Relaxed surfaces of Sr8SeCr7O32 (P1)

Miller indices refer to the conventional cell with roughly a = 8.6 Å, b = 10.0 Å, c = 10.0 Å, alpha = 84.7°, beta = 113.7°, gamma = 66.3°. A slab's termination, or an adsorbate's site, needn't be the most stable one. Unless it was free, the lattice is the bulk crystal's, which may come from another functional.

A (111) slab (21 Cr, 96 O, 3 Se and 24 Sr atoms), relaxed in r2SCAN with the first 72 atoms held:
144
Lattice="10.2323 0 0 -2.126 13.3339 0 0 0 31.5381" pbc="T T F"
O 6.773 1.135 12.002
O 1.168 4.475 12.033
O 5.701 7.764 11.995
O 0.099 11.127 12.033
Cr 2.136 5.696 12.55
Cr 1.064 12.352 12.545
Sr 2.491 2.293 12.66
O 8.577 3.537 12.749
Sr 1.437 8.955 12.658
O 7.509 10.2 12.76
O 3.558 5.01 13.031
O 2.486 11.669 13.032
O 6.447 5.081 13.456
O 5.387 11.759 13.456
O 1.435 6.561 13.741
O 0.36 13.215 13.735
Sr 8.584 1.139 13.842
Sr 7.513 7.805 13.835
Cr 7.872 4.401 13.939
Cr 6.804 11.07 13.946
O 8.837 5.628 14.448
O 4.296 2.291 14.504
O 3.232 8.969 14.526
O 7.774 12.291 14.459
O 0.707 1.955 14.685
O -0.36 8.61 14.675
O 6.342 0.581 14.972
O 5.27 7.244 14.974
O 7.563 3.329 15.132
O 6.482 10 15.138
O 2.077 4.127 15.357
Sr 4.595 4.727 15.424
O 1.029 10.782 15.376
Sr 3.551 11.403 15.419
Cr 5.049 1.341 15.612
Cr 3.985 8.01 15.625
Cr 0.054 9.597 15.933
Se 1.114 2.936 15.954
Sr 0.476 6.249 16.115
Sr -0.567 12.846 16.116
O 4.074 0.15 16.158
O 3.001 6.825 16.169
O 8.838 0.962 16.41
O 7.771 7.614 16.403
O -0.158 3.728 16.614
O -1.242 10.36 16.565
O 5.464 2.316 16.879
O 4.411 8.972 16.899
O 1.857 1.953 17.044
O 6.487 5.315 17.082
O 0.803 8.658 17.051
O 5.43 11.997 17.081
Cr 7.453 6.541 17.594
Cr 6.398 13.218 17.598
Sr 7.825 3.143 17.707
Sr 6.754 9.816 17.709
O 3.665 4.388 17.808
O 2.607 11.059 17.797
O 8.874 5.858 18.081
O 7.82 12.532 18.079
O 1.543 5.948 18.505
O 0.477 12.604 18.505
O 7.823 0.75 18.789
O 6.748 7.404 18.784
Sr 3.669 1.994 18.884
Sr 2.614 8.662 18.891
Cr 2.959 5.259 18.994
Cr 1.902 11.924 18.988
O 3.93 6.48 19.508
O 2.867 13.151 19.497
O 9.62 3.158 19.575
O 8.558 9.813 19.552
O 3.12 2.557 7.709
O 2.051 9.229 7.707
O 1.172 4.308 8.455
O 0.099 10.978 8.454
Sr 3.246 0.274 8.923
Cr 2.551 3.532 8.878
Sr 2.198 6.954 8.93
Cr 1.479 10.201 8.876
O 3.624 4.737 9.292
O 2.55 11.406 9.293
O 9.379 1.564 9.394
O 8.298 8.215 9.379
O 5.574 0.99 9.673
O 4.53 7.659 9.671
O -0.031 6.385 9.861
O -1.103 13.04 9.873
O 2.227 2.516 10.134
O 1.156 9.183 10.13
O 6.993 3.243 10.277
O 5.918 9.936 10.292
Sr 9.531 3.887 10.382
Sr 8.453 10.535 10.388
Cr 9.946 0.502 10.469
Cr 8.882 7.165 10.457
Cr 6.032 2.045 10.849
O 7.813 5.96 10.801
O 6.732 12.647 10.805
Se 4.97 8.715 10.86
Sr 5.376 5.295 11.079
Sr 4.283 12.034 11.084
O 3.508 0.096 11.362
O 2.446 6.777 11.368
O 4.739 2.82 11.495
O 3.691 9.512 11.524
O 0.088 1.342 11.849
O -0.987 8.02 11.83
O 6.103 2.887 19.738
O 5.015 9.654 19.702
O 1.415 1.446 20.042
O 0.366 8.119 20.029
O 2.64 4.185 20.18
O 1.595 10.848 20.175
Sr -0.259 5.612 20.454
Sr -1.343 12.273 20.46
Cr 0.133 2.224 20.707
O 7.531 4.962 20.745
Cr -0.923 8.885 20.689
O 6.445 11.666 20.773
Cr 6.459 3.763 21.1
Se 5.395 10.436 21.118
Sr 6.853 0.435 21.156
Sr 5.828 7.018 21.166
O 8.358 7.673 21.25
O 9.396 1.028 21.267
O 3.927 1.761 21.407
O 2.877 8.441 21.413
O 5.136 4.549 21.676
O 4.103 11.252 21.737
O 0.603 3.259 21.896
O -0.46 9.922 21.877
O 7.033 2.73 22.198
O 1.474 6.217 22.239
O 5.98 9.336 22.162
O 0.396 12.873 22.24
Sr 2.905 4 22.622
Sr 1.855 10.665 22.617
Cr 3.595 0.74 22.658
Cr 2.552 7.413 22.661
O 3.927 6.621 23.077
O 2.845 13.289 23.078
O 3.031 1.712 23.831
O 1.989 8.378 23.838

A (-111) slab (21 Cr, 96 O, 3 Se and 24 Sr atoms), relaxed in r2SCAN with the first 72 atoms held:
144
Lattice="10.2499 0 0 2.1395 13.3318 0 0 0 31.5254" pbc="T T F"
O 8.767 0.28 12.029
O 4.208 3.593 11.997
O 9.823 6.912 12.043
O 5.28 10.273 11.989
Cr 7.792 1.495 12.545
Se 8.884 8.164 12.547
Sr 8.489 4.732 12.658
Sr 9.569 11.469 12.666
O 3.472 12.675 12.741
O 2.404 6.006 12.751
O 6.372 0.802 13.022
O 7.453 7.477 13.017
O 3.465 0.875 13.462
O 4.553 7.526 13.455
O 8.49 2.353 13.744
O 9.614 9.042 13.721
Sr 2.399 3.597 13.842
Sr 3.467 10.269 13.821
Cr 2.038 0.196 13.939
Cr 3.12 6.861 13.94
O 1.074 1.421 14.457
O 6.688 4.768 14.497
O 2.167 8.095 14.457
O 7.747 11.439 14.495
O 10.296 4.422 14.657
O 11.366 11.082 14.668
O 4.653 3.045 14.972
O 5.713 9.716 14.966
O 3.419 5.786 15.132
O 4.477 12.444 15.123
Sr 5.313 0.543 15.417
O 8.901 6.587 15.36
Sr 6.39 7.208 15.409
O 9.961 13.24 15.366
Cr 5.938 3.822 15.61
Cr 7.002 10.486 15.605
Cr 9.879 5.402 15.918
Cr 10.942 12.06 15.928
Sr 9.434 2.014 16.11
Sr 10.502 8.673 16.103
O 6.921 2.645 16.176
O 7.986 9.305 16.158
O 2.13 3.441 16.412
O 3.218 10.09 16.401
O 11.168 6.173 16.554
O 12.23 12.829 16.567
O 5.514 4.805 16.865
O 6.581 11.46 16.869
O 9.126 4.456 17.03
O 10.194 11.109 17.038
O 3.42 1.095 17.084
O 4.504 7.795 17.07
Se 2.481 2.347 17.588
Cr 3.529 9.01 17.585
Sr 3.166 5.653 17.707
Sr 4.226 12.247 17.698
O 6.25 0.189 17.792
O 7.319 6.858 17.782
O 1.05 1.661 18.058
O 2.108 8.317 18.063
O 8.4 1.71 18.496
O 9.451 8.391 18.503
O 3.211 3.225 18.762
O 4.226 9.868 18.785
Sr 7.313 4.452 18.862
Sr 8.385 11.112 18.883
Cr 6.967 1.045 18.981
Cr 8.024 7.711 18.98
O 6.014 2.278 19.498
O 1.344 5.623 19.536
O 7.06 8.936 19.498
O 2.424 12.283 19.537
O 7.874 5.04 7.697
O 8.939 11.697 7.71
O 8.746 0.116 8.466
O 9.821 6.774 8.489
Sr 7.731 2.749 8.921
Cr 8.432 5.997 8.884
Sr 8.803 9.412 8.941
Cr 9.502 12.672 8.881
O 6.291 0.547 9.291
O 7.361 7.203 9.3
O 1.6 4.045 9.38
O 2.679 10.699 9.364
O 5.416 3.479 9.671
O 6.484 10.155 9.658
O 9.966 2.192 9.857
O 11.04 8.859 9.868
O 8.729 4.962 10.129
O 9.816 11.656 10.139
O 3.984 5.72 10.285
O 5.054 12.393 10.276
Sr 1.464 6.368 10.385
Sr 2.528 13.024 10.371
Cr 1.028 2.985 10.454
Cr 2.104 9.657 10.454
O 2.111 1.792 10.798
O 3.182 8.464 10.815
Cr 6.021 11.196 10.844
Cr 4.949 4.521 10.855
Sr 4.545 1.139 11.078
Sr 5.616 7.808 11.074
O 7.481 2.577 11.366
O 8.529 9.259 11.38
O 6.233 5.299 11.509
O 7.307 11.978 11.495
O 0.656 3.83 11.83
O 1.736 10.524 11.815
O 4.902 5.374 19.707
O 5.975 12.036 19.703
O 9.568 3.917 20.026
O 10.645 10.584 20.038
O 8.32 6.626 20.16
O 9.401 13.296 20.166
Sr 10.208 1.417 20.443
Sr 11.269 8.089 20.438
O 2.395 0.773 20.699
Cr 10.853 4.699 20.679
O 3.445 7.424 20.712
Cr 11.934 11.365 20.686
Sr 4.108 2.858 21.13
Cr 4.522 6.231 21.074
Sr 5.189 9.532 21.149
Cr 5.605 12.905 21.065
O 1.57 3.502 21.247
O 2.651 10.169 21.255
O 7.062 4.234 21.402
O 8.089 10.894 21.411
O 4.779 0.365 21.657
O 5.83 7.023 21.676
O 10.387 5.744 21.862
O 11.473 12.418 21.863
O 5.018 11.865 22.15
O 8.469 2.017 22.23
O 3.943 5.177 22.15
O 9.544 8.676 22.236
Cr 7.385 3.208 22.649
Sr 8.06 6.439 22.603
Sr 9.159 13.177 22.609
Se 8.474 9.876 22.662
O 6.01 2.412 23.057
O 7.111 9.034 23.06
O 7.939 4.172 23.832
O 9.06 10.867 23.822

A (011) slab (14 Cr, 64 O, 2 Se and 16 Sr atoms), relaxed in r2SCAN with the first 44 atoms held:
96
Lattice="8.6046 0 0 -0.549 10.8361 0 0 0 30.1186" pbc="T T F"
O 1.138 1.772 12.122
O 5.161 7.206 12.121
Sr 1.406 4.467 12.523
Sr 5.417 9.891 12.534
O 3.753 0.622 12.562
Cr 8.184 1.666 12.598
O 7.79 6.047 12.558
Cr 3.601 7.092 12.589
O 7.746 3.187 12.993
O 3.16 8.608 12.998
O 3.449 3.183 13.439
O 7.466 8.605 13.435
Cr 3.873 1.659 13.839
Cr 7.896 7.084 13.838
O 8.091 0.635 13.885
Sr 5.696 4.46 13.9
O 3.5 6.049 13.865
Sr 1.119 9.879 13.91
O 5.439 1.748 14.297
O 0.853 7.181 14.306
O 2.916 1.058 15.031
O 6.934 6.478 15.024
O 1.137 4.315 15.088
O 5.151 9.726 15.093
O 7.217 3.615 15.816
O 2.632 9.021 15.825
Sr 6.95 0.904 16.226
Sr 2.372 6.332 16.23
Cr 0.178 3.709 16.275
O 4.591 4.754 16.269
Cr 4.197 9.123 16.286
O 0.011 10.161 16.28
O 0.608 2.189 16.678
O 4.625 7.602 16.692
O 4.913 2.189 17.123
O 0.331 7.571 17.175
Cr 4.478 3.705 17.54
Sr 2.668 0.931 17.59
O 0.29 4.745 17.555
Sr 6.657 6.287 17.583
Se -0.089 9.108 17.553
O 4.308 10.164 17.562
O 2.915 3.6 18.001
O 6.93 9.01 17.978
O 1.259 4.731 7.796
O 5.272 10.179 7.779
O 7.346 3.905 8.392
O 2.762 9.338 8.403
Sr 7.026 1.244 8.935
Cr 0.301 3.97 8.87
Sr 2.447 6.663 8.925
Cr 4.33 9.406 8.859
O 0.746 2.399 9.135
O 4.462 5.06 9.089
O 4.794 7.841 9.109
O -0.14 10.44 9.06
O 4.817 2.338 9.387
O 0.236 7.744 9.378
Se 4.449 3.774 10.114
Cr -0.132 9.181 10.106
Sr 2.609 0.869 10.185
Sr 6.681 6.341 10.185
O 4.382 10.314 10.245
O 0.336 4.886 10.251
O 2.94 3.511 10.701
O 6.983 8.959 10.725
O 5.55 4.17 11.283
O 0.945 9.589 11.285
O 7.217 1.07 11.41
O 2.639 6.5 11.394
O 5.44 4.279 18.74
O 0.884 9.727 18.725
O 7.13 1.197 18.846
O 2.57 6.588 18.855
O 1.09 1.848 19.393
O 5.128 7.248 19.404
O 3.702 0.491 19.876
Sr 1.411 4.485 19.939
O 7.711 5.891 19.878
Sr 5.455 9.892 19.923
Cr 8.21 1.613 20.021
Cr 3.642 7.023 20.029
O 3.264 8.468 20.736
O 7.839 3.047 20.753
O 3.281 2.971 20.991
O 7.327 8.382 20.991
O 8.231 0.352 21.064
O 3.659 5.779 21.091
Sr 5.634 4.134 21.211
Sr 1.057 9.545 21.205
Cr 3.741 1.406 21.257
Cr 7.774 6.812 21.254
O 5.302 1.48 21.732
O 0.737 6.869 21.708
O 2.789 0.64 22.334
O 6.829 6.06 22.345

A (100) slab (14 Cr, 64 O, 2 Se and 16 Sr atoms), relaxed in r2SCAN with the first 36 atoms held:
96
Lattice="10.0122 0 0 -0.8988 9.963 0 0 0 28.8897" pbc="T T F"
Cr 9.029 8.049 12.347
Cr 4.458 3.068 12.351
Sr 2.121 0.579 12.548
Sr 6.679 5.568 12.555
O 8.375 3.629 12.683
O 2.939 8.608 12.698
O 2.868 3.088 12.761
O 7.439 8.076 12.755
Sr 0.785 4.611 12.891
Sr 5.354 9.588 12.874
Cr 8.541 2.045 13.086
Cr 3.093 7.022 13.096
O 0.077 1.845 13.626
O 5.407 3.506 13.603
O 4.64 6.805 13.634
O -0.031 8.486 13.597
O 7.507 1.606 14.271
O 2.059 6.593 14.284
O 4.691 0.761 14.611
O 9.241 5.768 14.605
O 2.114 0.507 15.27
O 1.337 3.851 15.295
O 6.686 5.49 15.273
O 5.893 8.837 15.284
Cr 3.666 0.32 15.803
Se 8.237 5.298 15.82
Sr 5.935 2.725 16.006
Sr 0.523 7.765 16.011
O 3.878 4.269 16.132
O 8.432 9.258 16.124
O 8.364 3.707 16.219
O 2.944 8.705 16.215
Sr 0.082 1.793 16.336
Sr 4.646 6.767 16.335
Cr 2.289 4.296 16.544
Cr 6.843 9.276 16.536
O 8.085 4.774 7.718
O 2.661 9.775 7.713
O 0.335 2.619 8.331
O 4.875 7.606 8.349
O 5.509 4.32 8.439
O 0.047 9.256 8.433
Cr 7.096 4.133 8.825
Se 1.65 9.124 8.816
O 7.302 2.486 9.023
O 1.823 7.478 9.03
Sr 4.841 1.593 9.188
O 2.847 3.094 9.166
Sr 9.342 6.533 9.186
O 7.392 8.081 9.163
Sr 9.057 0.677 9.481
Cr 1.243 3.141 9.549
Sr 3.584 5.664 9.488
Cr 5.791 8.118 9.564
O 0.925 4.727 9.933
O 5.467 9.696 9.97
O 7.467 4.97 10.196
O 2.03 9.939 10.209
O 0.868 2.178 10.832
O 5.43 7.14 10.84
O 4.784 4.145 11.176
O -0.663 9.133 11.179
O 8.187 1.07 11.824
O 4.803 1.543 11.8
O 2.724 6.053 11.834
O 9.372 6.525 11.791
O 7.395 0.837 17.09
O 4.016 1.303 17.059
O 1.948 5.823 17.087
O 8.633 6.27 17.077
O 1.969 3.225 17.725
O 6.528 8.196 17.709
O 1.322 0.231 18.061
O 5.889 5.221 18.07
O 9.302 2.385 18.693
O 3.84 7.373 18.684
O 5.831 2.655 18.916
O 0.375 7.636 18.921
Cr 5.52 4.233 19.337
Cr 0.059 9.215 19.336
Sr 3.182 1.696 19.412
Sr 7.74 6.671 19.406
Sr 7.402 0.833 19.694
O 3.919 4.279 19.738
Sr 1.945 5.812 19.691
O 8.47 9.256 19.736
O 9.505 4.868 19.871
O 4.047 9.855 19.863
Cr 9.682 3.216 20.067
Cr 4.223 8.203 20.057
O 1.247 2.995 20.466
O 5.801 7.98 20.453
O 6.444 4.722 20.555
O 0.982 9.713 20.55
O 8.672 2.588 21.166
O 3.216 7.574 21.158
